Relaxed surfaces of Sc5As2Te4 (P2/m)

Miller indices refer to the conventional cell with roughly a = 6.9 Å, b = 4.0 Å, c = 10.3 Å, beta = 102.8°. A slab's termination, or an adsorbate's site, needn't be the most stable one. Unless it was free, the lattice is the bulk crystal's, which may come from another functional.

A (101) slab (4 As, 10 Sc and 8 Te atoms), relaxed in r2SCAN with the first 11 atoms held:
22
Lattice="4.0208 0 0 0 13.6039 0 0 0 23.6261" pbc="T T F"
Te 0 6.078 10.003
Sc 2.01 4.022 10.403
As 0 2.108 10.52
Sc 0 8.91 10.52
Sc 2.01 0.194 10.637
Te 0 11.742 11.037
Te 2.01 8.477 12.589
Sc 0 6.291 12.921
As 2.01 4.455 13.089
Sc 0 2.619 13.258
Te 2.01 0.433 13.59
Te 2.01 3.656 7.439
Sc 0 1.727 7.907
As 2.01 13.37 7.914
Sc 0 11.62 8.265
Te 2.01 9.379 8.406
Sc 2.01 8.658 15.446
Sc 0 13.556 15.49
Sc 2.01 4.884 15.672
As 0 6.774 15.689
Te 0 10.73 15.953
Te 0 2.774 16.282

A (100) slab (8 As, 20 Sc and 16 Te atoms), relaxed in r2SCAN with the first 16 atoms held:
44
Lattice="8.0416 0 0 0 10.2858 0 0 0 28.4933" pbc="T T F"
Sc 2.01 4.176 11.856
Sc 6.031 4.176 11.856
As 0 5.892 12.711
As 4.021 5.892 12.711
Sc 2.01 7.608 13.566
Sc 6.031 7.608 13.566
Te 0 9.59 14.247
Te 4.021 9.59 14.247
Te 2.01 2.907 14.533
Te 6.031 2.907 14.533
Sc 0 4.967 15.338
Sc 4.021 4.967 15.338
Sc 0 1.499 16.109
Sc 4.021 1.499 16.109
As 2.01 6.642 16.109
As 6.031 6.642 16.109
Te 0 8.014 7.361
Te 2.056 1.504 7.643
Te 5.986 1.504 7.643
Sc 0 3.395 8.761
Sc 4.021 3.436 8.773
Sc 0 10.169 9.006
Sc 4.021 0.176 9.335
As 2.036 5.121 9.288
As 6.005 5.121 9.288
Sc 0 6.824 9.909
Sc 4.021 6.7 10.213
Te 2.052 8.846 10.753
Te 5.99 8.846 10.753
Te 0 2.123 11.221
Te 4.021 2.135 11.302
Sc 4.021 8.299 16.826
Sc 0 8.319 16.891
Te 2.019 0.114 17.746
Te 6.023 0.114 17.746
Te 0 3.637 18.071
Te 4.021 3.678 18.05
Sc 1.957 5.663 18.518
Sc 6.085 5.663 18.518
As 4.021 7.145 19.376
As 0 7.376 19.581
Sc 2.233 8.847 20.118
Sc 5.809 8.847 20.118
Te 4.021 10.148 21.762
